Relaxed point defects in Ta2Zn4O9 (P-3c1)

Each is one defect in a periodic cell, named by the atoms that it adds and removes. Nearby atoms may have rearranged, and its site needn't be the most stable one. Unless it was free, the lattice is the bulk crystal's, which may come from another functional.

Mn in place of one Zn atom (MnO72Ta16Zn31, charge +3), loosely relaxed in r2SCAN:
120
Lattice="10.344 0 0 5.172 8.9582 0 0 0 14.1514" pbc="T T T"
Zn 5.13 2.956 0.196
Zn 10.341 2.988 0.215
Zn 7.799 7.451 0.203
Zn 12.93 7.511 0.208
O 3.45 0.094 1.197
O 0.957 1.435 1.184
O 6.115 1.451 1.194
O 8.523 2.939 1.199
O 6.012 4.582 1.174
O 11.209 4.594 1.183
O 3.543 5.932 1.19
O 5.953 7.401 1.189
O 11.127 7.424 1.194
O 8.648 0.14 1.286
O 3.321 2.939 1.273
O 8.723 5.886 1.285
Ta 5.174 0.006 1.984
Ta 7.688 4.451 1.953
Ta 12.921 4.536 1.961
Ta 5.237 8.934 1.964
Zn 2.577 1.518 2.735
Zn 7.791 1.491 2.735
Zn 10.34 5.968 2.712
Zn 5.165 5.981 2.777
O 1.455 0.016 3.538
O 6.658 0.044 3.538
O 4.4 1.267 3.536
O 7.058 3.218 3.534
O 12.19 5.733 3.535
O 9.64 7.657 3.535
O 9.693 1.528 3.622
O 11.962 3.154 3.605
O 9.429 4.284 3.622
O 4.024 4.433 3.552
O 7.084 5.734 3.552
O 14.763 7.745 3.558
Zn 5.19 2.927 4.28
Zn 7.805 7.502 4.275
Zn 12.875 7.484 4.282
Mn 10.339 3.009 4.51
Ta 5.173 0 5.082
Ta 2.634 4.495 5.079
Ta 7.708 4.496 5.098
Ta 5.174 8.914 5.092
O 11.059 1.652 5.753
O 8.806 3.032 5.761
O 11.145 4.26 5.751
O 5.944 1.554 5.865
O 3.51 3.031 5.86
O 6.043 4.381 5.907
O 8.552 6 5.85
O 13.694 6.005 5.899
O 6.114 7.528 5.903
O 11.299 7.509 5.863
O 8.614 8.853 5.866
O 13.806 8.88 5.863
Zn 2.595 1.496 6.867
Zn 7.754 1.481 6.866
Zn 5.165 5.974 6.934
Zn 10.332 5.981 6.869
Zn 5.172 2.966 7.35
Zn 7.768 7.474 7.34
Zn 12.914 7.473 7.341
Zn 10.339 2.985 7.474
O 1.679 0.128 8.199
O 9.392 1.419 8.239
O 1.828 2.947 8.232
O 7.024 2.956 8.205
O 9.458 4.592 8.233
O 11.974 5.872 8.194
O 6.878 0.104 8.255
O 4.221 1.426 8.259
O 4.303 4.566 8.258
O 6.819 5.924 8.255
O 4.386 7.423 8.26
O 9.576 7.422 8.256
Ta 2.593 4.484 9.066
Ta 7.747 4.487 9.068
Ta 5.168 8.945 9.07
Ta 10.341 8.956 9.074
Zn 2.588 1.492 9.91
Zn 7.754 1.49 9.907
Zn 5.169 5.972 9.941
Zn 10.338 5.976 9.909
O 8.865 0 10.61
O 5.907 1.281 10.611
O 11.078 1.284 10.599
O 3.323 3.199 10.605
O 8.5 3.198 10.599
O 6.281 4.473 10.6
O 11.448 4.477 10.596
O 8.492 5.76 10.608
O 13.657 5.761 10.596
O 5.914 7.682 10.6
O 11.085 7.676 10.611
O 8.864 8.956 10.612
Zn 5.17 2.986 11.334
Zn 10.343 2.987 11.334
Zn 7.756 7.466 11.34
Zn 12.929 7.465 11.341
Ta 7.768 4.475 12.15
Ta 12.919 4.471 12.148
Ta 5.172 0 12.153
Ta 10.338 0.014 12.151
O 4.393 1.527 12.969
O 9.573 1.536 12.975
O 11.982 3.046 12.968
O 6.806 3.056 12.956
O 4.287 4.364 12.969
O 9.47 4.377 12.973
O 7.007 6.01 12.978
O 12.176 6.016 12.954
O 9.408 7.522 12.971
O 14.565 7.543 12.977
O 6.878 8.843 12.953
O 12.055 8.865 12.972
Zn 5.17 5.973 13.826
Zn 2.576 1.478 13.876
Zn 7.747 1.507 13.882
Zn 10.362 5.975 13.873

Mn in place of one Zn atom (MnO72Ta16Zn31, charge +1, atomic moments summing to 3.9 μB), loosely relaxed in r2SCAN:
120
Lattice="10.344 0 0 5.172 8.9582 0 0 0 14.1514" pbc="T T T"
Zn 5.15 3.009 0.246
Zn 10.34 2.986 0.207
Zn 7.76 7.477 0.209
Zn 12.924 7.505 0.233
O 3.453 0.11 1.188
O 0.945 1.443 1.182
O 6.097 1.457 1.179
O 3.323 2.953 1.245
O 8.517 2.961 1.152
O 6.017 4.617 1.211
O 11.192 4.594 1.172
O 3.506 5.926 1.194
O 8.685 5.927 1.161
O 5.93 7.448 1.175
O 11.109 7.433 1.196
O 8.625 0.142 1.257
Ta 0.023 0.012 1.999
Ta 5.171 0.023 1.991
Ta 7.763 4.484 1.968
Ta 12.891 4.52 1.984
Zn 2.58 1.511 2.774
Zn 7.795 1.5 2.816
Zn 5.15 5.974 2.764
Zn 10.338 5.995 2.771
O 1.472 0.007 3.548
O 6.651 0.023 3.532
O 4.411 1.282 3.542
O 7.02 3.204 3.504
O 4.022 4.441 3.547
O 9.218 4.51 3.499
O 6.99 5.776 3.544
O 12.191 5.759 3.534
O 9.608 7.682 3.536
O 14.77 7.706 3.541
O 9.671 1.396 3.594
O 12.058 3.167 3.577
Zn 5.2 2.96 4.253
Zn 7.768 7.48 4.256
Zn 12.917 7.481 4.268
Mn 10.36 3.013 4.476
Ta 7.73 4.525 5.032
Ta 2.636 4.478 5.072
Ta 5.191 8.924 5.107
Ta 10.344 8.95 5.077
O 8.793 3.035 5.722
O 11.17 4.304 5.779
O 5.951 1.533 5.87
O 3.518 3.034 5.891
O 6.049 4.362 5.871
O 8.535 6.002 5.886
O 13.695 5.996 5.906
O 6.122 7.497 5.897
O 11.296 7.507 5.866
O 8.635 8.839 5.89
O 13.802 8.854 5.875
O 11.121 1.489 5.953
Zn 7.766 1.487 6.829
Zn 10.344 5.965 6.846
Zn 2.609 1.468 6.875
Zn 5.179 5.957 6.881
Zn 5.177 2.969 7.305
Zn 7.767 7.461 7.323
Zn 12.927 7.468 7.318
Zn 10.372 2.941 7.42
O 7.023 2.943 8.196
O 9.475 4.556 8.22
O 11.984 5.876 8.217
O 1.717 0.084 8.289
O 6.887 0.092 8.268
O 4.24 1.424 8.258
O 9.386 1.41 8.265
O 1.842 2.932 8.28
O 4.313 4.565 8.261
O 6.821 5.905 8.259
O 4.401 7.411 8.269
O 9.585 7.407 8.275
Ta 2.605 4.483 9.072
Ta 7.766 4.465 9.05
Ta 5.174 8.937 9.08
Ta 10.347 8.95 9.073
Zn 2.585 1.491 9.904
Zn 7.759 1.478 9.884
Zn 5.18 5.967 9.9
Zn 10.346 5.977 9.896
O 3.697 0.002 10.613
O 5.914 1.28 10.611
O 11.075 1.28 10.616
O 3.329 3.197 10.621
O 8.499 3.19 10.589
O 6.283 4.464 10.586
O 11.453 4.481 10.604
O 3.326 5.759 10.605
O 8.497 5.755 10.59
O 5.91 7.671 10.622
O 11.09 7.676 10.617
O 14.04 8.95 10.62
Zn 10.342 2.989 11.338
Zn 7.763 7.464 11.34
Zn 5.175 2.985 11.353
Zn 12.929 7.463 11.358
Ta 7.756 4.48 12.135
Ta 5.174 0.013 12.157
Ta 10.339 0.005 12.166
Ta 12.927 4.477 12.157
O 6.802 3.059 12.947
O 9.473 4.376 12.932
O 6.985 6.013 12.938
O 12.163 6.02 12.95
O 9.401 7.529 12.947
O 4.4 1.542 12.964
O 9.567 1.535 12.966
O 11.987 3.048 12.967
O 4.288 4.379 12.981
O 14.562 7.535 12.982
O 6.884 8.857 12.959
O 12.056 8.868 12.975
Zn 2.587 1.492 13.912
Zn 7.745 1.512 13.918
Zn 5.175 5.976 13.895
Zn 10.34 5.98 13.889

Mn in place of one Zn atom (MnO72Ta16Zn31, charge -1, atomic moments summing to 3.9 μB), loosely relaxed in r2SCAN:
120
Lattice="10.344 0 0 5.172 8.9582 0 0 0 14.1514" pbc="T T T"
Zn 5.161 3.008 0.223
Zn 10.34 2.996 0.239
Zn 7.744 7.489 0.207
Zn 12.929 7.473 0.253
O 8.516 2.974 1.144
O 11.226 4.607 1.143
O 8.685 5.944 1.102
O 3.451 0.118 1.173
O 8.617 0.129 1.213
O 0.936 1.448 1.187
O 6.1 1.454 1.167
O 3.346 2.947 1.185
O 6.029 4.6 1.159
O 3.518 5.921 1.204
O 11.099 7.45 1.191
O 5.936 7.459 1.167
Ta 5.151 0.042 1.992
Ta 10.348 0.009 2.004
Ta 7.757 4.524 1.962
Ta 12.914 4.476 1.999
Zn 10.385 6.045 2.723
Zn 7.765 1.469 2.782
Zn 5.137 5.964 2.841
Zn 2.578 1.533 2.857
O 9.254 4.591 3.405
O 1.485 0.016 3.534
O 4.448 1.319 3.534
O 7.087 3.184 3.496
O 12.169 3.233 3.531
O 4.062 4.451 3.532
O 6.979 5.774 3.484
O 12.191 5.775 3.529
O 4.433 7.675 3.526
O 9.574 7.705 3.517
O 11.815 8.947 3.525
O 9.605 1.259 3.563
Zn 5.243 3.025 4.312
Zn 7.729 7.437 4.259
Zn 12.941 7.459 4.281
Mn 10.118 3.088 4.464
Ta 7.863 4.479 5.014
Ta 10.348 0.02 5.088
Ta 2.564 4.441 5.069
Ta 10.337 8.933 5.071
O 6.129 7.505 5.843
O 5.935 1.492 5.882
O 3.494 3.029 5.901
O 6.043 4.277 5.854
O 11.215 4.372 5.925
O 8.571 6.02 5.873
O 13.702 5.992 5.857
O 11.292 7.513 5.88
O 8.63 8.849 5.888
O 13.812 8.826 5.897
O 11.134 1.477 5.977
O 8.687 2.963 6.039
Zn 5.215 5.9 6.717
Zn 2.607 1.479 6.877
Zn 7.73 1.451 6.875
Zn 10.351 5.97 6.864
Zn 5.21 2.991 7.271
Zn 12.962 7.427 7.288
Zn 7.757 7.453 7.273
Zn 10.322 2.948 7.379
O 6.812 5.899 8.228
O 1.73 0.073 8.29
O 6.891 0.07 8.258
O 4.248 1.434 8.257
O 9.396 1.403 8.346
O 1.812 2.924 8.312
O 6.977 2.921 8.327
O 4.298 4.57 8.258
O 9.49 4.586 8.308
O 11.997 5.906 8.265
O 4.418 7.401 8.266
O 9.574 7.424 8.265
Ta 2.598 4.478 9.069
Ta 7.75 4.477 9.056
Ta 5.191 8.917 9.087
Ta 10.35 8.954 9.061
Zn 5.17 5.969 9.812
Zn 2.58 1.499 9.894
Zn 7.78 1.494 9.884
Zn 10.342 5.966 9.881
O 3.696 0.009 10.604
O 0.74 1.272 10.633
O 5.924 1.274 10.611
O 3.337 3.198 10.623
O 8.502 3.206 10.619
O 6.277 4.493 10.6
O 11.457 4.481 10.617
O 3.331 5.756 10.606
O 8.487 5.768 10.604
O 5.907 7.662 10.628
O 11.083 7.673 10.611
O 14.036 8.942 10.638
Zn 5.186 2.988 11.337
Zn 10.345 2.987 11.349
Zn 7.761 7.475 11.349
Zn 12.924 7.456 11.355
Ta 7.752 4.493 12.145
Ta 5.18 0.016 12.15
Ta 2.589 4.483 12.156
Ta 15.504 8.957 12.168
O 4.394 1.54 12.95
O 6.798 3.05 12.929
O 9.472 4.381 12.934
O 6.976 6.022 12.94
O 12.164 6.032 12.938
O 9.4 7.532 12.93
O 9.57 1.536 12.964
O 11.985 3.05 12.956
O 4.293 4.387 12.967
O 14.567 7.53 12.989
O 6.889 8.863 12.951
O 12.054 8.868 12.973
Zn 2.578 1.502 13.934
Zn 7.753 1.516 13.923
Zn 5.169 5.979 13.946
Zn 10.34 5.981 13.887

Mn in place of one Zn atom (MnO72Ta16Zn31, atomic moments summing to 4.8 μB), loosely relaxed in r2SCAN:
120
Lattice="10.344 0 0 5.172 8.9582 0 0 0 14.1514" pbc="T T T"
Zn 5.17 2.989 0.236
Mn 10.344 2.986 0.21
Zn 7.756 7.463 0.235
Zn 12.931 7.464 0.235
O 3.461 0.097 1.189
O 8.631 0.106 1.186
O 0.963 1.403 1.207
O 6.11 1.431 1.188
O 3.352 2.944 1.19
O 8.488 2.942 1.207
O 6.035 4.586 1.194
O 11.233 4.613 1.209
O 3.536 5.918 1.194
O 8.703 5.909 1.189
O 5.939 7.414 1.192
O 11.113 7.428 1.189
Ta 2.596 4.485 2.002
Ta 7.747 4.485 2
Ta 5.172 8.945 2.001
Ta 10.344 8.957 1.997
Zn 2.585 1.489 2.806
Zn 7.755 1.495 2.802
Zn 5.171 5.971 2.803
Zn 10.345 5.972 2.805
O 6.65 0 3.541
O 4.431 1.282 3.54
O 9.603 1.28 3.538
O 1.849 3.198 3.54
O 7.016 3.199 3.545
O 4.065 4.48 3.543
O 9.234 4.478 3.539
O 7.016 5.76 3.542
O 12.191 5.764 3.547
O 4.433 7.675 3.541
O 9.605 7.676 3.541
O 6.651 8.953 3.546
Zn 5.171 2.986 4.278
Zn 10.344 2.986 4.271
Zn 7.759 7.463 4.274
Zn 12.93 7.466 4.276
Ta 5.173 0 5.081
Ta 10.343 0.001 5.082
Ta 7.758 4.478 5.083
Ta 12.927 4.479 5.083
O 5.937 1.534 5.89
O 11.111 1.537 5.885
O 3.529 3.046 5.888
O 8.704 3.044 5.885
O 6.044 4.374 5.884
O 11.215 4.376 5.889
O 8.526 6.012 5.887
O 13.696 6.014 5.887
O 6.116 7.526 5.883
O 11.288 7.527 5.89
O 8.632 8.856 5.887
O 13.803 8.856 5.887
Zn 2.585 1.492 6.842
Zn 7.758 1.493 6.843
Zn 5.173 5.971 6.836
Zn 10.344 5.972 6.844
Zn 5.171 2.983 7.309
Zn 10.344 2.987 7.308
Zn 7.76 7.465 7.303
Zn 12.93 7.465 7.308
O 1.713 0.099 8.26
O 6.887 0.103 8.268
O 4.224 1.432 8.27
O 9.402 1.433 8.264
O 1.817 2.944 8.267
O 6.99 2.942 8.264
O 4.301 4.581 8.262
O 9.471 4.579 8.267
O 6.812 5.912 8.258
O 11.985 5.912 8.266
O 4.405 7.418 8.264
O 9.577 7.421 8.266
Ta 2.588 4.48 9.066
Ta 7.754 4.481 9.062
Ta 5.172 8.956 9.064
Ta 10.344 8.956 9.069
Zn 2.589 1.494 9.875
Zn 7.756 1.49 9.877
Zn 5.171 5.972 9.876
Zn 10.342 5.973 9.875
O 3.693 0 10.614
O 0.742 1.277 10.608
O 5.91 1.281 10.613
O 3.329 3.199 10.606
O 8.492 3.197 10.609
O 6.279 4.48 10.609
O 11.453 4.483 10.611
O 8.493 5.761 10.605
O 13.669 5.762 10.61
O 5.913 7.674 10.61
O 11.084 7.675 10.611
O 14.038 8.955 10.606
Zn 10.343 2.986 11.293
Zn 5.172 2.986 11.351
Zn 7.758 7.465 11.351
Zn 12.929 7.466 11.351
Ta 5.172 0 12.156
Ta 2.592 4.482 12.153
Ta 7.754 4.483 12.154
Ta 5.172 8.951 12.152
O 9.563 1.523 12.938
O 12.006 3.04 12.943
O 9.465 4.397 12.943
O 4.408 1.535 12.962
O 6.812 3.045 12.96
O 4.305 4.377 12.957
O 6.986 6.018 12.957
O 12.16 6.013 12.964
O 9.396 7.528 12.96
O 14.57 7.52 12.957
O 6.887 8.856 12.961
O 12.059 8.85 12.957
Zn 2.595 1.488 13.92
Zn 7.749 1.487 13.916
Zn 5.171 5.972 13.917
Zn 10.343 5.983 13.918

Mn in place of one Zn atom (MnO72Ta16Zn31, charge +2, atomic moments summing to 2.9 μB), loosely relaxed in r2SCAN:
120
Lattice="10.344 0 0 5.172 8.9582 0 0 0 14.1514" pbc="T T T"
Mn 10.345 2.987 0.043
Zn 5.174 2.985 0.247
Zn 7.758 7.467 0.246
Zn 12.928 7.464 0.247
O 11.126 1.576 1.063
O 8.733 3.015 1.062
O 11.175 4.367 1.061
O 3.443 0.126 1.22
O 8.606 0.116 1.21
O 6.144 1.433 1.222
O 3.357 2.918 1.21
O 6.087 4.575 1.17
O 3.502 5.879 1.168
O 8.726 5.928 1.212
O 11.099 7.399 1.223
O 5.925 7.465 1.167
Ta 5.17 0 2.012
Ta 10.336 0.036 1.976
Ta 7.794 4.468 1.977
Ta 12.902 4.453 1.975
Zn 5.172 5.971 2.802
Zn 7.726 1.419 2.898
Zn 2.663 1.503 2.899
Zn 10.295 6.036 2.897
O 1.466 0.049 3.472
O 9.591 1.293 3.53
O 1.844 3.183 3.529
O 7.068 3.184 3.472
O 4.047 4.469 3.497
O 9.25 4.485 3.53
O 12.153 5.727 3.471
O 7.033 5.751 3.5
O 14.777 7.696 3.498
O 4.497 1.308 3.557
O 9.55 7.722 3.559
O 11.811 8.888 3.559
Zn 5.214 3.029 4.271
Zn 10.343 2.987 4.278
Zn 12.945 7.407 4.269
Zn 7.7 7.48 4.272
Ta 5.172 -0.001 5.117
Ta 10.321 0.009 5.073
Ta 2.588 4.456 5.074
Ta 7.776 4.494 5.074
O 6.039 4.375 5.833
O 13.698 6.02 5.832
O 6.12 7.522 5.833
O 5.947 1.542 5.896
O 11.112 1.532 5.872
O 3.524 3.049 5.897
O 8.699 3.047 5.872
O 11.219 4.38 5.874
O 8.525 6.008 5.899
O 11.288 7.515 5.899
O 8.621 8.861 5.897
O 13.807 8.859 5.898
Zn 2.578 1.491 6.849
Zn 7.76 1.5 6.849
Zn 5.172 5.972 6.826
Zn 10.349 5.966 6.851
Zn 5.173 2.982 7.308
Zn 10.344 2.986 7.29
Zn 7.761 7.468 7.309
Zn 12.926 7.466 7.308
O 1.706 0.094 8.271
O 6.89 0.106 8.282
O 4.22 1.434 8.282
O 9.41 1.436 8.274
O 1.81 2.951 8.275
O 6.987 2.953 8.272
O 4.309 4.582 8.276
O 9.468 4.568 8.276
O 6.806 5.919 8.277
O 11.996 5.909 8.272
O 4.401 7.412 8.276
O 9.578 7.414 8.284
Ta 2.595 4.477 9.066
Ta 7.754 4.488 9.067
Ta 15.509 8.95 9.066
Ta 10.343 8.957 9.074
Zn 2.604 1.474 9.851
Zn 7.732 1.486 9.85
Zn 5.171 5.971 9.889
Zn 10.35 5.996 9.852
O 8.88 0.042 10.645
O 0.762 1.271 10.623
O 5.899 1.284 10.626
O 3.282 3.188 10.646
O 8.478 3.179 10.625
O 11.447 4.503 10.624
O 8.524 5.725 10.646
O 11.093 7.682 10.626
O 8.867 8.946 10.625
O 6.285 4.476 10.653
O 13.663 5.756 10.653
O 5.911 7.681 10.653
Zn 10.343 2.985 11.088
Zn 5.142 2.982 11.333
Zn 7.776 7.442 11.333
Zn 12.942 7.493 11.333
Ta 0.026 0.007 12.162
Ta 7.751 4.452 12.164
Ta 12.911 4.497 12.164
Ta 10.344 8.957 12.159
O 4.421 1.545 12.971
O 9.616 1.613 13.035
O 6.842 3.037 13
O 11.899 3.04 13.034
O 9.52 4.304 13.035
O 4.273 4.366 12.967
O 7.011 5.994 12.968
O 12.141 5.992 12.998
O 9.38 7.533 12.971
O 14.577 7.554 12.967
O 12.059 8.833 12.971
O 6.878 8.884 12.997
Zn 7.724 1.449 13.945
Zn 2.638 1.485 13.944
Zn 5.172 5.972 13.911
Zn 10.326 6.022 13.945
